Relaxed structures: Fd-3m YIr2(110) on Pnma ScAlO3(001)

1 cell of YIr2(110) on 1 of ScAlO3(001), with [1-10] along [100]; the film is strained by −1.7% and −4.4% in the plane and +3.1% along its normal. The learned potential PET-MAD placed the film on the substrate, for up to three pairs of terminations. DFT then relaxed up to 6 Å on each side of the interface, with the rest of the substrate held and the rest of the film rigid, and the same atoms of each slab alone.

The interface (16 Al, 20 Ir, 48 O, 16 Sc and 10 Y atoms), relaxed in r2SCAN+rVV10:
110
Lattice="5.2235 0 0 0 7.1831 0 0 0 46.08" pbc="T T F"
O 0.851 3.776 6.559
O 0.848 7 6.559
O 2.441 1.795 6.862
Sc 5.11 5.388 7.237
Sc 0.343 1.795 7.291
Al 2.489 0.04 7.411
Al 2.489 3.551 7.411
O 2.974 5.387 7.429
O 4.157 0.437 8.303
O 4.158 3.155 8.302
O 1.626 0.362 8.992
O 1.629 3.233 8.994
O 0.247 5.387 9.233
Sc 2.985 1.796 9.698
Al 5.206 0.008 9.821
Al 5.206 3.584 9.821
Sc 2.223 5.386 10.003
O 4.99 1.796 10.427
O 3.639 4.054 10.79
O 3.639 6.722 10.789
O 1.016 4.051 11.366
O 1.015 6.725 11.366
O 2.387 1.796 11.717
Sc 4.859 5.387 12.198
Al 2.612 0 12.302
Al 2.612 3.592 12.302
Sc 0.365 1.796 12.405
O 2.837 5.387 12.887
O 4.206 0.435 13.243
O 4.206 3.157 13.243
O 1.594 0.435 13.823
O 1.594 3.157 13.823
O 0.225 5.387 14.179
Sc 2.977 1.796 14.661
Al 0 0 14.764
Al 0 3.592 14.764
Sc 2.247 5.387 14.868
O 4.999 1.796 15.35
O 3.63 4.026 15.706
O 3.63 6.748 15.706
O 1.018 4.026 16.286
O 1.018 6.748 16.286
O 2.387 1.796 16.642
Sc 4.859 5.387 17.123
Al 2.612 0 17.227
Al 2.612 3.592 17.227
Sc 0.365 1.796 17.331
O 2.837 5.387 17.812
O 4.206 0.435 18.168
O 4.206 3.157 18.168
O 1.594 0.435 18.749
O 1.594 3.157 18.749
O 0.225 5.387 19.105
Sc 2.977 1.796 19.586
Al 0 0 19.69
Al 0 3.592 19.69
Sc 2.247 5.387 19.794
O 4.999 1.796 20.275
O 3.63 4.032 20.625
O 3.616 6.747 20.624
O 1.018 4.029 21.218
O 1.008 6.735 21.214
O 2.372 1.812 21.564
Sc 4.86 5.375 22.046
Al 2.624 3.6 22.149
Al 2.583 0.005 22.158
Sc 0.368 1.83 22.254
O 2.856 5.394 22.728
O 4.171 0.479 23.039
O 4.243 3.17 23.069
O 1.534 0.485 23.673
O 1.602 3.201 23.709
O 0.245 5.432 24.101
Sc 3.005 1.84 24.53
Al 5.111 7.181 24.512
Al 0.044 3.624 24.686
Sc 2.37 5.283 24.75
O 5.084 1.731 25.224
O 3.598 3.799 25.375
O 3.453 7 25.46
Ir 1.26 4.352 27.19
Y 0.012 1.738 27.442
Ir 3.893 4.297 27.431
Y 2.675 6.892 27.546
Ir 2.518 2.598 28.691
Ir 5.218 5.976 28.76
Ir 3.901 0.737 29.973
Ir 1.278 0.69 30.088
Y 5.18 3.387 30.199
Y 2.581 5.205 30.218
Ir 2.579 2.502 31.44
Ir 5.156 6.108 31.468
Y 5.162 1.61 32.855
Ir 1.242 4.296 32.852
Ir 3.86 4.302 32.855
Y 2.552 6.985 32.854
Ir 2.554 2.505 34.221
Ir 5.163 6.096 34.226
Ir 1.247 0.712 35.623
Ir 3.856 0.706 35.623
Y 5.163 3.393 35.624
Y 2.55 5.205 35.623
Ir 2.553 2.517 36.925
Ir 5.165 6.086 36.922
Ir 1.245 4.296 38.334
Ir 3.863 4.304 38.328
Y 5.165 1.692 38.484
Y 2.551 6.906 38.488
Ir 2.558 2.36 39.514
Ir 5.168 6.247 39.515

The slab of Pnma ScAlO3(001) alone (16 Al, 48 O and 16 Sc atoms), relaxed in r2SCAN+rVV10:
80
Lattice="5.2235 0 0 0 7.1831 0 0 0 32" pbc="T T F"
O 0.851 3.776 6.562
O 0.848 7 6.562
O 2.441 1.795 6.865
Sc 5.11 5.388 7.24
Sc 0.343 1.795 7.293
Al 2.489 0.04 7.414
Al 2.489 3.551 7.414
O 2.974 5.387 7.432
O 4.157 0.437 8.305
O 4.158 3.155 8.305
O 1.626 0.362 8.995
O 1.629 3.233 8.997
O 0.247 5.387 9.236
Sc 2.985 1.796 9.701
Al 5.206 0.008 9.824
Al 5.206 3.584 9.824
Sc 2.223 5.386 10.006
O 4.99 1.796 10.43
O 3.639 4.054 10.793
O 3.639 6.722 10.792
O 1.016 4.051 11.369
O 1.015 6.725 11.369
O 2.387 1.796 11.719
Sc 4.859 5.387 12.201
Al 2.612 0 12.305
Al 2.612 3.592 12.305
Sc 0.365 1.796 12.408
O 2.837 5.387 12.89
O 4.206 0.435 13.245
O 4.206 3.157 13.245
O 1.594 0.435 13.826
O 1.594 3.157 13.826
O 0.225 5.387 14.182
Sc 2.977 1.796 14.663
Al 0 0 14.767
Al 0 3.592 14.767
Sc 2.247 5.387 14.871
O 4.999 1.796 15.352
O 3.63 4.026 15.708
O 3.63 6.748 15.708
O 1.018 4.026 16.289
O 1.018 6.748 16.289
O 2.387 1.796 16.645
Sc 4.859 5.387 17.126
Al 2.612 0 17.23
Al 2.612 3.592 17.23
Sc 0.365 1.796 17.334
O 2.837 5.387 17.815
O 4.206 0.435 18.171
O 4.206 3.157 18.171
O 1.594 0.435 18.752
O 1.594 3.157 18.752
O 0.225 5.387 19.108
Sc 2.977 1.796 19.589
Al 0 0 19.693
Al 0 3.592 19.693
Sc 2.247 5.387 19.797
O 4.999 1.796 20.278
O 3.626 4.049 20.628
O 3.626 6.725 20.628
O 1.026 4.051 21.212
O 1.026 6.724 21.212
O 2.374 1.796 21.568
Sc 4.829 5.387 21.989
Al 2.594 0.009 22.176
Al 2.594 3.583 22.176
Sc 0.376 1.796 22.293
O 2.864 5.387 22.763
O 4.239 0.364 22.991
O 4.239 3.227 22.991
O 1.547 0.434 23.697
O 1.547 3.157 23.697
O 0.355 5.387 24.531
Al 5.095 0.037 24.571
Al 5.095 3.555 24.57
Sc 2.96 1.796 24.718
Sc 2.488 5.389 24.761
O 5.043 1.796 25.119
O 3.469 3.78 25.425
O 3.47 6.995 25.426

The strained slab of Fd-3m YIr2(110) alone (20 Ir and 10 Y atoms), relaxed in r2SCAN+rVV10:
30
Lattice="5.2235 0 0 0 7.1831 0 0 0 25.6" pbc="T T F"
Y 5.121 1.794 6.804
Ir 3.816 4.35 6.802
Ir 1.204 4.352 6.799
Y 2.51 6.908 6.806
Ir 2.508 2.56 8.031
Ir 5.121 6.141 8.032
Ir 1.202 0.759 9.402
Ir 3.814 0.758 9.4
Y 5.12 3.445 9.501
Y 2.508 5.254 9.502
Ir 2.509 2.582 10.755
Ir 5.12 6.119 10.754
Y 5.117 1.66 12.172
Ir 1.196 4.346 12.17
Ir 3.814 4.352 12.173
Y 2.507 7.035 12.172
Ir 2.509 2.554 13.539
Ir 5.118 6.145 13.544
Ir 1.202 0.762 14.941
Ir 3.81 0.756 14.941
Y 5.117 3.443 14.942
Y 2.505 5.254 14.941
Ir 2.507 2.566 16.243
Ir 5.12 6.136 16.24
Ir 3.818 4.354 17.646
Ir 1.2 4.346 17.651
Y 5.12 1.741 17.802
Y 2.506 6.956 17.806
Ir 2.513 2.41 18.831
Ir 5.123 6.296 18.833

The interface (16 Al, 20 Ir, 48 O, 16 Sc and 10 Y atoms), relaxed in r2SCAN+rVV10:
110
Lattice="5.2235 0 0 0 7.1831 0 0 0 48" pbc="T T F"
O 0.851 3.776 7.412
O 0.848 7 7.412
O 2.441 1.795 7.714
Sc 0.343 1.795 8.143
Sc 5.11 5.388 8.09
Al 2.489 0.04 8.264
Al 2.489 3.551 8.264
O 2.974 5.387 8.282
O 4.157 0.437 9.155
O 4.158 3.155 9.154
O 1.626 0.362 9.845
O 1.629 3.233 9.847
O 0.247 5.387 10.086
Sc 2.985 1.796 10.551
Al 5.206 0.008 10.674
Al 5.206 3.584 10.674
Sc 2.223 5.386 10.856
O 4.99 1.796 11.279
O 3.639 4.054 11.643
O 3.639 6.722 11.642
O 1.016 4.051 12.219
O 1.015 6.725 12.219
O 2.387 1.796 12.569
Sc 4.859 5.387 13.05
Al 2.612 0 13.154
Al 2.612 3.592 13.154
Sc 0.365 1.796 13.258
O 2.837 5.387 13.739
O 4.206 0.435 14.095
O 4.206 3.157 14.095
O 1.594 0.435 14.676
O 1.594 3.157 14.676
O 0.225 5.387 15.032
Sc 2.977 1.796 15.513
Al 0 0 15.617
Al 0 3.592 15.617
Sc 2.247 5.387 15.721
O 4.999 1.796 16.202
O 3.63 4.026 16.558
O 3.63 6.748 16.558
O 1.018 4.026 17.139
O 1.018 6.748 17.139
O 2.387 1.796 17.495
Sc 4.859 5.387 17.976
Al 2.612 0 18.08
Al 2.612 3.592 18.08
Sc 0.365 1.796 18.184
O 2.837 5.387 18.665
O 4.206 0.435 19.021
O 4.206 3.157 19.021
O 1.594 0.435 19.602
O 1.594 3.157 19.602
O 0.225 5.387 19.957
Sc 2.977 1.796 20.439
Al 0 0 20.543
Al 0 3.592 20.543
Sc 2.247 5.387 20.646
O 4.999 1.796 21.128
O 3.623 4.022 21.476
O 3.624 6.744 21.474
O 1.011 4.026 22.069
O 1.013 6.746 22.074
O 2.372 1.792 22.411
Sc 4.851 5.386 22.88
Al 2.606 0.008 23.015
Al 2.614 3.582 23.012
Sc 0.369 1.812 23.092
O 2.847 5.389 23.57
O 4.205 0.475 23.897
O 4.217 3.164 23.932
O 1.603 3.143 24.531
O 1.587 0.43 24.582
O 0.227 5.418 24.894
Al 5.176 0.022 25.409
Al 0.007 3.568 25.424
Sc 2.997 1.783 25.492
Sc 2.359 5.375 25.582
O 5.074 1.794 26.066
O 3.554 6.951 26.252
O 3.518 3.799 26.423
Ir 0.383 5.036 27.432
Y 0.112 2.264 28.309
Ir 3.978 6.939 28.358
Y 2.799 4.282 28.556
Ir 1.452 7.043 28.712
Ir 2.812 1.594 29.951
Ir 0.117 5.29 29.998
Ir 1.461 3.447 31.157
Y 0.154 0.791 31.273
Y 2.772 6.117 31.309
Ir 4.074 3.466 31.387
Ir 2.767 1.646 32.654
Ir 0.179 5.275 32.663
Y 0.162 2.551 34.048
Y 2.773 4.359 34.048
Ir 4.075 7.045 34.046
Ir 1.47 7.051 34.049
Ir 2.776 1.667 35.42
Ir 0.164 5.248 35.39
Y 0.162 0.786 36.768
Ir 1.473 3.453 36.797
Ir 4.077 3.457 36.801
Y 2.774 6.134 36.77
Ir 0.165 5.257 38.074
Ir 2.777 1.715 38.234
Ir 1.489 7.034 39.378
Ir 4.071 7.032 39.379
Y 0.165 2.413 39.609
Y 2.776 4.462 39.643
Ir 0.171 5.077 40.668

The strained slab of Fd-3m YIr2(110) alone (20 Ir and 10 Y atoms), relaxed in r2SCAN+rVV10:
30
Lattice="5.2235 0 0 0 7.1831 0 0 0 26.88" pbc="T T F"
Ir 5.123 4.955 6.814
Y 2.511 4.405 7.819
Y 5.122 2.383 7.967
Ir 1.209 6.963 8.067
Ir 3.813 6.963 8.066
Ir 2.511 1.607 9.291
Ir 5.122 5.195 9.41
Y 5.122 0.703 10.71
Ir 1.207 3.388 10.694
Ir 3.813 3.389 10.696
Y 2.51 6.049 10.701
Ir 2.51 1.563 12.035
Ir 5.122 5.206 12.066
Y 5.12 2.478 13.444
Y 2.507 4.286 13.445
Ir 1.204 6.978 13.445
Ir 3.81 6.972 13.443
Ir 2.51 1.595 14.816
Ir 5.122 5.176 14.787
Y 5.12 0.714 16.164
Ir 1.207 3.38 16.193
Ir 3.812 3.384 16.197
Y 2.509 6.062 16.166
Ir 5.123 5.184 17.47
Ir 2.511 1.643 17.63
Ir 1.224 6.961 18.774
Ir 3.806 6.96 18.776
Y 5.122 2.34 19.005
Y 2.51 4.389 19.039
Ir 5.129 5.004 20.064

The interface (16 Al, 20 Ir, 48 O, 16 Sc and 10 Y atoms), relaxed in r2SCAN+rVV10:
110
Lattice="5.2235 0 0 0 7.1831 0 0 0 46.08" pbc="T T F"
O 0.851 3.776 6.765
O 0.848 7 6.765
O 2.441 1.795 7.067
Sc 5.11 5.388 7.442
Sc 0.343 1.795 7.496
Al 2.489 0.04 7.617
Al 2.489 3.551 7.616
O 2.974 5.387 7.635
O 4.157 0.437 8.508
O 4.158 3.155 8.507
O 1.626 0.362 9.197
O 1.629 3.233 9.2
O 0.247 5.387 9.439
Sc 2.985 1.796 9.903
Al 5.206 0.008 10.027
Al 5.206 3.584 10.026
Sc 2.223 5.386 10.209
O 4.99 1.796 10.632
O 3.639 4.054 10.995
O 3.639 6.722 10.995
O 1.016 4.051 11.571
O 1.015 6.725 11.571
O 2.387 1.796 11.922
Sc 4.859 5.387 12.403
Al 2.612 0 12.507
Al 2.612 3.592 12.507
Sc 0.365 1.796 12.611
O 2.837 5.387 13.092
O 4.206 0.435 13.448
O 4.206 3.157 13.448
O 1.594 0.435 14.029
O 1.594 3.157 14.029
O 0.225 5.387 14.385
Sc 2.977 1.796 14.866
Al 0 0 14.97
Al 0 3.592 14.97
Sc 2.247 5.387 15.074
O 4.999 1.796 15.555
O 3.63 4.026 15.911
O 3.63 6.748 15.911
O 1.018 4.026 16.491
O 1.018 6.748 16.491
O 2.387 1.796 16.847
Sc 4.859 5.387 17.329
Al 2.612 0 17.433
Al 2.612 3.592 17.433
Sc 0.365 1.796 17.536
O 2.837 5.387 18.018
O 4.206 0.435 18.374
O 4.206 3.157 18.374
O 1.594 0.435 18.954
O 1.594 3.157 18.954
O 0.225 5.387 19.31
Sc 2.977 1.796 19.791
Al 0 0 19.895
Al 0 3.592 19.895
Sc 2.247 5.387 19.999
O 4.999 1.796 20.48
O 3.616 4.037 20.814
O 3.637 6.732 20.857
O 1.032 4.055 21.398
O 1.014 6.753 21.447
O 2.38 1.766 21.764
Sc 4.861 5.378 22.262
Sc 0.379 1.733 22.435
Al 2.598 3.578 22.353
Al 2.63 7.168 22.391
O 2.862 5.371 22.988
O 4.23 3.137 23.141
O 4.24 0.39 23.318
O 1.539 3.091 23.832
O 1.625 0.374 23.963
O 0.285 5.34 24.348
Al 5.141 3.563 24.634
Al 5.223 0.045 24.846
Sc 2.939 1.811 24.832
Sc 2.351 5.475 25.005
O 5.054 1.881 25.406
O 3.512 3.87 25.467
O 3.598 6.914 25.856
Ir 2.711 3.045 27.2
Ir 0.046 6.375 27.241
Y 0.122 2.047 27.701
Y 2.701 0.097 28.1
Ir 1.388 4.698 28.573
Ir 4.028 4.618 28.756
Ir 2.652 2.689 29.777
Ir 0.106 6.529 29.879
Y 0.075 3.645 31.127
Ir 3.98 1.049 31.204
Y 2.686 5.559 31.172
Ir 1.375 1.04 31.286
Ir 2.671 2.829 32.596
Ir 0.062 6.422 32.591
Y 2.671 0.128 33.963
Y 0.058 1.936 33.964
Ir 1.361 4.621 33.962
Ir 3.979 4.628 33.964
Ir 2.674 2.825 35.339
Ir 0.061 6.426 35.34
Y 0.064 3.723 36.633
Y 2.674 5.526 36.632
Ir 1.371 1.032 36.705
Ir 3.98 1.035 36.702
Ir 2.675 2.795 38.117
Ir 0.062 6.456 38.118
Y 0.069 2.074 39.348
Ir 1.373 4.63 39.276
Ir 3.985 4.621 39.277
Y 2.681 7.181 39.343

The strained slab of Fd-3m YIr2(110) alone (20 Ir and 10 Y atoms), relaxed in r2SCAN+rVV10:
30
Lattice="5.2235 0 0 0 7.1831 0 0 0 25.6" pbc="T T F"
Ir 2.647 2.63 6.779
Ir 0.033 6.538 6.778
Y 2.646 0.01 7.798
Y 0.035 1.975 7.799
Ir 1.341 4.587 7.926
Ir 3.951 4.583 7.922
Ir 2.644 2.796 9.37
Ir 0.035 6.374 9.369
Y 0.032 3.675 10.638
Y 2.646 5.493 10.639
Ir 1.339 0.993 10.673
Ir 3.95 0.993 10.671
Ir 2.643 2.788 12.07
Ir 0.034 6.38 12.065
Y 2.644 0.086 13.438
Y 0.031 1.894 13.438
Ir 1.333 4.58 13.436
Ir 3.951 4.586 13.439
Ir 2.647 2.784 14.813
Ir 0.034 6.385 14.814
Y 0.037 3.682 16.108
Y 2.647 5.484 16.106
Ir 1.343 0.991 16.18
Ir 3.953 0.994 16.177
Ir 2.647 2.754 17.592
Ir 0.034 6.415 17.592
Y 0.042 2.033 18.823
Ir 1.345 4.588 18.751
Ir 3.958 4.579 18.752
Y 2.653 7.139 18.818
